Relaxed point defects in CsNdSe2 (P63/mmc)

Each is one defect in a periodic cell, named by the atoms that it adds and removes. Nearby atoms may have rearranged, and its site needn't be the most stable one. Unless it was free, the lattice is the bulk crystal's, which may come from another functional.

Nd in place of one Cs atom (Cs13Nd15Se28, charge +2), relaxed in r2SCAN+rVV10:
56
Lattice="8.6934 7.5287 0 -2.1734 11.2931 0 0 0 16.6651" pbc="T T T"
Nd 4.349 15.055 0.013
Se 0.001 2.51 1.484
Se 2.165 6.26 1.487
Se 6.527 6.343 1.538
Se 4.365 10.041 1.487
Se -0.012 10.052 1.481
Se 2.106 13.776 1.533
Se 6.577 13.759 1.538
Cs 0.047 4.977 4.16
Cs 4.335 5.022 4.16
Cs 2.173 8.783 4.161
Cs 6.534 8.839 4.16
Cs -0.051 12.528 4.161
Cs 4.35 12.534 4.158
Cs 6.533 16.322 4.161
Se 0.001 2.51 6.834
Se 2.165 6.26 6.833
Se 6.527 6.347 6.785
Se 4.364 10.042 6.829
Se -0.014 10.053 6.838
Se 2.107 13.773 6.788
Se 6.579 13.761 6.784
Nd 4.349 15.057 8.304
Nd 4.321 7.499 8.382
Nd -0.009 7.564 8.389
Nd 2.214 11.28 8.384
Nd 2.163 3.746 8.452
Nd 8.682 7.547 8.454
Nd 6.543 11.292 8.452
Se 4.383 5.017 9.938
Se 4.335 12.574 9.941
Se 6.505 16.284 9.942
Se 2.178 8.78 9.96
Se 0.007 4.81 10.307
Se 6.706 8.897 10.312
Se -0.188 12.654 10.316
Nd -0.004 2.512 12.495
Cs 6.513 6.138 12.495
Cs 2.321 6.344 12.494
Cs -0.007 9.876 12.494
Cs 4.212 10.123 12.494
Cs 2.303 13.866 12.495
Cs 6.405 13.876 12.495
Se 0.009 4.8 14.669
Se 6.704 8.894 14.675
Se -0.182 12.648 14.677
Se 4.383 5.015 15.046
Se 2.177 8.779 15.029
Se 4.337 12.573 15.041
Se 6.505 16.284 15.044
Nd 2.164 3.746 16.53
Nd 8.679 7.546 16.53
Nd 6.543 11.293 16.529
Nd 4.322 7.496 16.603
Nd -0.012 7.566 16.599
Nd 2.214 11.286 16.597

Nd in place of one Cs atom (Cs13Nd15Se28, charge +1, atomic moments summing to 0.4 μB), relaxed in r2SCAN+rVV10:
56
Lattice="8.6934 7.5287 0 -2.1734 11.2931 0 0 0 16.6651" pbc="T T T"
Nd 4.351 15.062 0.012
Se -0.001 2.517 1.497
Se 2.174 6.257 1.488
Se -0.007 10.026 1.519
Se 4.349 10.048 1.502
Se 2.112 13.78 1.546
Se 6.577 13.755 1.539
Se 6.525 6.32 1.567
Cs 0.053 4.988 4.16
Cs 4.328 5.022 4.16
Cs 2.189 8.771 4.16
Cs 6.525 8.837 4.16
Cs -0.049 12.525 4.161
Cs 4.346 12.536 4.16
Cs 6.53 16.3 4.16
Se -0.001 2.518 6.821
Se 2.174 6.257 6.833
Se 6.526 6.32 6.754
Se -0.009 10.027 6.801
Se 4.349 10.049 6.818
Se 2.112 13.78 6.773
Se 6.577 13.755 6.782
Nd 4.35 15.061 8.308
Nd 2.17 3.749 8.449
Nd 4.363 7.53 8.397
Nd 0.003 7.574 8.371
Nd 8.683 7.554 8.442
Nd 2.169 11.305 8.407
Nd 6.52 11.284 8.446
Se 4.391 5.023 9.941
Se 4.327 12.579 9.948
Se 6.515 16.284 9.938
Se 2.176 8.782 9.963
Se 6.648 8.84 10.205
Se -0.13 12.595 10.203
Se 0.003 4.808 10.291
Nd -0.001 2.628 12.493
Cs 6.532 6.163 12.493
Cs 2.315 6.34 12.493
Cs -0.004 9.911 12.493
Cs 4.285 10.113 12.493
Cs 2.22 13.858 12.493
Cs 6.4 13.872 12.493
Se 0.003 4.807 14.694
Se 6.648 8.84 14.782
Se -0.13 12.595 14.783
Se 4.391 5.023 15.043
Se 2.176 8.782 15.022
Se 4.327 12.579 15.038
Se 6.515 16.284 15.046
Nd 2.171 3.749 16.536
Nd 8.683 7.553 16.543
Nd 6.52 11.284 16.539
Nd 4.362 7.529 16.589
Nd 0.003 7.574 16.615
Nd 2.169 11.304 16.578
